Relaxed crystal structures

Li7RuO6 (R3), relaxed in r2SCAN:
{"group": "R3", "cell": {"a": 5.498, "c": 14.211}, "sites": [["Li", "3a", 0, 0, 0], ["Li", "9b", 0.0116, 0.7267, 0.5676], ["Li", "9b", 0.0093, 0.387, 0.4574], ["Ru", "3a", 0, 0, 0.3465], ["O", "9b", 0.0483, 0.6732, 0.0939], ["O", "9b", 0.0551, 0.3537, 0.9322]]}

Li6IrO6 (R-3), relaxed in r2SCAN:
{"group": "R-3", "cell": {"a": 7.779, "c": 6.895}, "sites": [["Ir", "3a", 0, 0, 0], ["O", "18f", 0.1689, -0.0554, 0.1642], ["Li", "18f", 0.264, 0.2257, 0.323]]}

Li10CuO4(O2)2 (P-4), relaxed in r2SCAN:
{"group": "P-4", "cell": {"a": 4.621, "c": 7.849}, "sites": [["Cu", "1a", 0, 0, 0], ["O", "4h", 0.3981, 0.1243, -0.0155], ["O", "4h", 0.2667, 0.2606, 0.3544], ["Li", "2g", 0, 0.5, 0.2395], ["Li", "2g", 0, 0.5, 0.7772], ["Li", "2f", 0.5, 0.5, 0.1785], ["Li", "1b", 0, 0, 0.5], ["Li", "1d", 0.5, 0.5, 0.5], ["Li", "2g", 0, 0.5, 0.5058]]}

Li10CuO4(O2)2 (P1), relaxed in r2SCAN:
{"group": "P1", "cell": {"a": 4.665, "b": 4.669, "c": 7.745, "alpha": 88.07, "beta": 78.87, "gamma": 89.8}, "sites": [["Cu", "1a", 0, 0, 0], ["O", "1a", 0.4115, 0.1138, -0.0297], ["O", "1a", 0.6293, 0.8872, 0.9147], ["O", "1a", 0.8973, 0.3988, -0.0192], ["O", "1a", 0.1401, 0.6073, 0.9508], ["O", "1a", 0.3232, 0.4335, 0.3085], ["O", "1a", 0.8208, 0.9219, 0.2835], ["O", "1a", 0.2756, 0.9238, 0.5899], ["O", "1a", 0.7407, 0.455, 0.5902], ["Li", "1a", -0.0152, 0.5232, 0.203], ["Li", "1a", 0.4371, 1.0588, 0.2093], ["Li", "1a", 0.4966, 0.5226, 0.0645], ["Li", "1a", 0.9469, 0.6524, 0.7442], ["Li", "1a", 0.522, 0.1597, 0.7277], ["Li", "1a", 0.4488, 0.6772, 0.734], ["Li", "1a", 0.0711, 0.2247, 0.4981], ["Li", "1a", 0.5398, 0.6815, 0.431], ["Li", "1a", 0.0427, 0.7254, 0.4433], ["Li", "1a", 0.583, 0.1932, 0.4368]]}

Li5Ni3O8 (Cm), relaxed in r2SCAN:
{"group": "Cm", "cell": {"a": 11.365, "b": 11.2, "c": 4.856, "beta": 125.19}, "sites": [["Ni", "2a", 0, 0, 0], ["Ni", "2a", 0.2455, 0, -0.0216], ["Ni", "4b", 0.2441, 0.2504, -0.019], ["Ni", "4b", 0.2437, 0.3748, 0.4776], ["Li", "4b", -0.0084, 0.2563, -0.0236], ["Li", "2a", -0.0129, 0.5, -0.0485], ["Li", "4b", -0.001, 0.1265, 0.4786], ["Li", "4b", -0.0096, 0.3798, 0.4745], ["Li", "2a", 0.2399, 0.5, -0.0285], ["Li", "4b", 0.2462, 0.1198, 0.4815], ["O", "4b", 0.1303, 0.1211, 0.9743], ["O", "4b", 0.1337, 0.3671, 0.0101], ["O", "2a", 0.1137, 0, 0.48], ["O", "4b", 0.133, 0.2615, 0.5094], ["O", "2a", 0.133, 0.5, 0.4691], ["O", "4b", 0.3531, 0.1254, -0.0225], ["O", "4b", 0.36, 0.3692, 0.9496], ["O", "2a", 0.3638, 0, 0.4457], ["O", "4b", 0.3551, 0.2597, 0.4494], ["O", "2a", 0.3609, 0.5, 0.5028]]}

Li5Ni3O8 (Cm), relaxed in HSE06:
{"group": "Cm", "cell": {"a": 11.383, "b": 11.151, "c": 4.845, "beta": 125}, "sites": [["Ni", "2a", 0, 0, 0], ["Ni", "2a", 0.2459, 0, -0.0235], ["Ni", "4b", 0.2439, 0.2503, -0.0221], ["Ni", "4b", 0.243, 0.3747, 0.4745], ["Li", "4b", -0.0091, 0.2566, -0.0266], ["Li", "2a", -0.013, 0.5, -0.0527], ["Li", "4b", 0.0003, 0.1255, 0.4796], ["Li", "4b", -0.0107, 0.38, 0.4703], ["Li", "2a", 0.2392, 0.5, -0.0303], ["Li", "4b", 0.2463, 0.1187, 0.4799], ["O", "4b", 0.1342, 0.1233, 0.9746], ["O", "4b", 0.1344, 0.3661, 0.0099], ["O", "2a", 0.1174, 0, 0.4886], ["O", "4b", 0.1337, 0.262, 0.5092], ["O", "2a", 0.1337, 0.5, 0.4657], ["O", "4b", 0.3522, 0.1259, -0.0245], ["O", "4b", 0.3559, 0.3668, 0.9434], ["O", "2a", 0.3637, 0, 0.4408], ["O", "4b", 0.3535, 0.2609, 0.4435], ["O", "2a", 0.3571, 0.5, 0.4954]]}

Li5Ni3O8 (P-1), relaxed in r2SCAN:
{"group": "P-1", "cell": {"a": 5.586, "b": 5.629, "c": 8.044, "alpha": 89.07, "beta": 89.71, "gamma": 88.07}, "sites": [["Ni", "1a", 0, 0, 0], ["Ni", "1e", 0.5, 0.5, 0], ["Ni", "1b", 0, 0, 0.5], ["Ni", "1f", 0.5, 0, 0.5], ["Ni", "2i", 0.2541, 0.2546, 0.248], ["Li", "1c", 0, 0.5, 0], ["Li", "1d", 0.5, 0, 0], ["Li", "1h", 0.5, 0.5, 0.5], ["Li", "1g", 0, 0.5, 0.5], ["Li", "2i", 0.7574, 0.2546, 0.2471], ["Li", "2i", 0.251, 0.7469, 0.2486], ["Li", "2i", 0.7557, 0.7331, 0.2457], ["O", "2i", 0.262, 0.2619, 0.0179], ["O", "2i", 0.7448, 0.2419, -0.0014], ["O", "2i", 0.0233, 0.0211, 0.2418], ["O", "2i", 0.4888, 0.4849, 0.2329], ["O", "2i", 0.0167, 0.4884, 0.2561], ["O", "2i", 0.4971, 0.0094, 0.2679], ["O", "2i", 0.2534, 0.2313, 0.4831], ["O", "2i", 0.7456, 0.2177, 0.4992]]}

Li5Ni3O8 (Cm), relaxed in r2SCANh:
{"group": "Cm", "cell": {"a": 11.346, "b": 11.139, "c": 4.837, "beta": 125.09}, "sites": [["Ni", "2a", 0, 0, 0], ["Ni", "2a", 0.2456, 0, -0.0229], ["Ni", "4b", 0.2438, 0.2502, -0.0212], ["Ni", "4b", 0.243, 0.3748, 0.4752], ["Li", "4b", -0.0089, 0.2562, -0.0257], ["Li", "2a", -0.0135, 0.5, -0.0515], ["Li", "4b", -0.0008, 0.1258, 0.4777], ["Li", "4b", -0.0101, 0.3798, 0.4731], ["Li", "2a", 0.2391, 0.5, -0.0301], ["Li", "4b", 0.2463, 0.1192, 0.4807], ["O", "4b", 0.1324, 0.1229, 0.9742], ["O", "4b", 0.1337, 0.3666, 0.0089], ["O", "2a", 0.1164, 0, 0.4865], ["O", "4b", 0.133, 0.2615, 0.5083], ["O", "2a", 0.133, 0.5, 0.4668], ["O", "4b", 0.3528, 0.1257, -0.0236], ["O", "4b", 0.3573, 0.3676, 0.9462], ["O", "2a", 0.3636, 0, 0.4432], ["O", "4b", 0.3541, 0.2603, 0.4462], ["O", "2a", 0.3583, 0.5, 0.4968]]}

Li5Ni3O8 (P2/m), relaxed in r2SCAN:
{"group": "P2/m", "cell": {"a": 5.693, "b": 11.211, "c": 4.828, "beta": 125.21}, "sites": [["Ni", "1a", 0, 0, 0], ["Ni", "1d", 0.5, 0, 0], ["Ni", "2j", 0.5, 0.2506, 0], ["Ni", "2l", 0.5, 0.3751, 0.5], ["Li", "2i", 0, 0.2485, 0], ["Li", "1b", 0, 0.5, 0], ["Li", "2k", 0, 0.1176, 0.5], ["Li", "2k", 0, 0.3775, 0.5], ["Li", "1e", 0.5, 0.5, 0], ["Li", "2l", 0.5, 0.1198, 0.5], ["O", "4o", 0.2727, 0.1211, 0.996], ["O", "4o", 0.2785, 0.3655, 0.0282], ["O", "2m", 0.2549, 0, 0.508], ["O", "4o", 0.2785, 0.2604, 0.5282], ["O", "2n", 0.2746, 0.5, 0.4914]]}

Li5Ni3O8 (C2/m), relaxed in r2SCAN:
{"group": "C2/m", "cell": {"a": 9.897, "b": 5.565, "c": 4.954, "beta": 110.6}, "sites": [["Ni", "2b", 0, 0.5, 0], ["Ni", "4e", 0.25, 0.25, 0], ["Li", "2a", 0, 0, 0], ["Li", "4h", 0, 0.2392, 0.5], ["Li", "4i", 0.2465, 0, 0.502], ["O", "8j", 0.1271, 0.2636, 0.2165], ["O", "4i", 0.358, 0, 0.228], ["O", "4i", 0.8625, 0, 0.2263]]}

Li5Ni3O8 (P2/c), relaxed in r2SCAN:
{"group": "P2/c", "cell": {"a": 4.974, "b": 11.124, "c": 4.928, "beta": 110.33}, "sites": [["Li", "2e", 0, 0.0654, 0.25], ["Li", "2e", 0, 0.3103, 0.25], ["Li", "2e", 0, 0.5656, 0.25], ["Li", "2e", 0, 0.8099, 0.25], ["Li", "2f", 0.5, 0.6877, 0.25], ["Ni", "2f", 0.5, 0.1881, 0.25], ["Ni", "2f", 0.5, 0.4379, 0.25], ["Ni", "2f", 0.5, 0.9367, 0.25], ["O", "4g", 0.2722, 0.3122, 0.0322], ["O", "4g", 0.2738, 0.0645, 0.0252], ["O", "4g", 0.2804, 0.4468, 0.4938], ["O", "4g", 0.283, 0.1806, 0.4975]]}
